Relaxed structures: Fm-3m TiN(100) on P42/mnm FeF2(110)

5 cells of TiN(100) on 2 of FeF2(110), with [031] along [1-10]; the film is strained by −0.5% and −2.4% in the plane and +0.7% along its normal. The learned potential PET-MAD placed the film on the substrate, for up to three pairs of terminations. DFT then relaxed up to 6 Å on each side of the interface, with the rest of the substrate held and the rest of the film rigid, and the same atoms of each slab alone.

The strained slab of Fm-3m TiN(100) alone (30 N and 30 Ti atoms), relaxed in r2SCAN+rVV10:
60
Lattice="0 6.5312 0 -6.6611 0 0 0 0 24" pbc="T T F"
N -0.332 0.695 6.634
N -4.328 2.001 6.634
N -1.664 3.307 6.634
N -5.661 4.614 6.634
N -2.996 5.92 6.634
Ti -4.994 0.042 6.822
Ti -2.33 1.348 6.822
Ti -6.327 2.654 6.822
Ti -3.662 3.961 6.822
Ti -0.998 5.267 6.822
N -4.994 0.042 8.802
Ti -0.331 0.695 8.843
N -2.33 1.348 8.802
Ti -4.328 2.001 8.843
N -6.327 2.655 8.802
Ti -1.664 3.308 8.843
N -3.662 3.961 8.802
Ti -5.66 4.614 8.843
N -0.998 5.267 8.802
Ti -2.996 5.92 8.843
Ti -4.994 0.042 10.894
Ti -2.33 1.348 10.895
Ti -6.327 2.654 10.895
Ti -3.662 3.961 10.894
Ti -0.998 5.267 10.895
N -0.332 0.695 10.967
N -4.328 2.002 10.967
N -1.664 3.308 10.967
N -5.66 4.614 10.967
N -2.996 5.92 10.967
N -4.993 0.042 13.049
N -2.329 1.348 13.049
N -6.325 2.655 13.049
N -3.661 3.961 13.049
N -0.997 5.267 13.049
Ti -0.332 0.696 13.083
Ti -4.329 2.002 13.083
Ti -1.664 3.308 13.083
Ti -5.661 4.615 13.083
Ti -2.996 5.921 13.083
Ti -4.997 0.04 15.169
N -0.333 0.694 15.191
Ti -2.333 1.347 15.169
N -4.33 2 15.191
Ti -6.33 2.653 15.169
N -1.665 3.306 15.191
Ti -3.665 3.959 15.169
N -5.662 4.612 15.191
Ti -1.001 5.265 15.169
N -2.997 5.919 15.191
Ti -0.332 0.693 17.186
Ti -4.329 1.999 17.186
Ti -1.664 3.306 17.186
Ti -5.661 4.612 17.186
Ti -2.997 5.918 17.186
N -4.994 0.042 17.386
N -2.33 1.348 17.386
N -6.326 2.655 17.386
N -3.662 3.961 17.386
N -0.997 5.267 17.386
